Relaxed structures: Pm-3m HoMg(110) on P42/mnm RuO2(110)

3 cells of HoMg(110) on 3 of RuO2(110), with [1-11] along [1-10]; the film is strained by +1.2% and −3.1% in the plane and +0.2% along its normal. The learned potential PET-MAD placed the film on the substrate, for up to three pairs of terminations. DFT then relaxed up to 6 Å on each side of the interface, with the rest of the substrate held and the rest of the film rigid, and the same atoms of each slab alone.

The interface (15 Ho, 15 Mg, 48 O and 24 Ru atoms), relaxed in r2SCAN+rVV10:
102
Lattice="0 6.3195 0 -9.3307 0 0 0 0 38.4" pbc="T T F"
O -6.225 0.005 7.271
O -3.115 0.005 7.271
O -0.004 0.005 7.271
Ru -7.778 0.001 8.363
Ru -4.668 0.001 8.363
Ru -1.557 0.001 8.363
O -7.775 1.961 8.395
O -4.664 1.961 8.395
O -1.554 1.961 8.395
O -7.773 4.363 8.393
O -4.663 4.363 8.393
O -1.553 4.363 8.393
Ru -9.329 3.162 8.539
Ru -6.218 3.162 8.539
Ru -3.108 3.162 8.539
O -9.329 0.001 9.653
O -6.219 0.001 9.653
O -3.109 0.001 9.653
O -6.222 3.159 10.408
O -3.111 3.159 10.408
O -0.001 3.159 10.408
Ru -9.329 0.002 11.592
Ru -6.219 0.002 11.592
Ru -3.109 0.002 11.592
O -7.774 1.221 11.607
O -4.664 1.221 11.607
O -1.554 1.221 11.607
Ru -7.776 3.16 11.622
Ru -4.666 3.16 11.622
Ru -1.555 3.16 11.622
O -7.774 5.1 11.608
O -4.664 5.1 11.608
O -1.553 5.1 11.608
O -6.221 3.16 12.842
O -3.11 3.16 12.842
O 0 3.16 12.842
O -6.221 0 13.543
O -3.11 0 13.543
O 0 0 13.543
Ru 0.001 3.156 14.706
O -7.773 1.923 14.767
O -4.664 1.924 14.767
O -1.559 1.926 14.77
Ru -6.218 3.155 14.756
Ru -3.116 3.155 14.757
O -7.773 4.386 14.754
O -4.668 4.386 14.754
O -1.56 4.388 14.764
Ru -7.781 6.312 14.806
Ru -4.664 6.31 14.8
Ru -1.552 6.315 14.816
O -3.114 0.012 16.027
O -0.005 0.007 16.03
O -6.22 6.316 16.001
O -9.317 3.172 16.634
O -6.191 3.151 16.678
O -3.142 3.199 16.685
Ru -7.885 3.136 17.837
Ru -4.673 3.187 17.835
Ru -1.441 3.261 17.781
Ru -6.221 0.02 18.042
O -7.762 1.248 18.029
O -7.78 5.092 17.981
O -4.659 5.119 17.983
Ru -9.322 0.064 18.133
Ru -3.116 0.071 18.056
O -4.681 1.289 18.068
O -1.56 1.325 18.095
O -1.553 5.156 18.05
O -6.273 3.149 19.512
O -3.144 3.263 19.544
Mg -7.454 1.424 20.062
Mg -4.48 1.596 20.116
Ho -8.089 4.578 20.093
Mg -1.816 5.156 20.097
Ho -1.358 2.025 20.203
Ho -4.797 4.702 20.17
O -0.64 3.95 21.065
Mg -9.282 0.84 22.986
Mg -3.361 3.254 23.021
Ho -3.261 0.157 23.084
Ho -6.327 2.194 23.103
Ho -0.206 3.984 23.107
Mg -6.459 5.33 23.073
Ho -7.915 0.004 25.731
Mg -4.805 1.057 25.731
Ho -1.694 2.111 25.731
Mg -7.915 3.164 25.731
Ho -4.805 4.217 25.731
Mg -1.694 5.27 25.731
Mg -0.134 1.063 28.395
Mg -3.244 3.169 28.395
Mg -6.354 5.276 28.395
Ho -3.253 0.003 28.452
Ho -6.363 2.11 28.452
Ho -0.143 4.216 28.452
Ho -7.922 0.005 31.006
Ho -1.702 2.111 31.006
Ho -4.812 4.218 31.006
Mg -4.811 1.06 31.126
Mg -7.921 3.167 31.126
Mg -1.7 5.273 31.126

The strained slab of Pm-3m HoMg(110) alone (15 Ho and 15 Mg atoms), relaxed in r2SCAN+rVV10:
30
Lattice="0 6.3195 0 -9.3307 0 0 0 0 24" pbc="T T F"
Mg -4.894 1.049 6.601
Mg -8.004 3.155 6.601
Mg -1.784 5.262 6.601
Ho -1.784 2.102 6.893
Ho -4.894 4.208 6.893
Ho -8.004 6.315 6.893
Ho -6.449 2.103 9.278
Ho -0.228 4.209 9.278
Ho -3.338 6.316 9.278
Mg -0.228 1.05 9.44
Mg -3.338 3.156 9.44
Mg -6.448 5.263 9.44
Mg -4.893 1.049 12.013
Ho -1.783 2.103 12.013
Mg -8.003 3.156 12.013
Ho -4.893 4.209 12.013
Mg -1.783 5.262 12.013
Ho -8.003 6.316 12.013
Mg -0.222 1.055 14.676
Ho -6.452 2.102 14.734
Mg -3.332 3.161 14.676
Ho -0.231 4.208 14.734
Mg -6.443 5.268 14.676
Ho -3.341 6.315 14.734
Ho -1.79 2.103 17.288
Ho -4.9 4.21 17.288
Ho -8.01 6.316 17.288
Mg -4.899 1.052 17.407
Mg -8.009 3.159 17.407
Mg -1.789 5.265 17.407
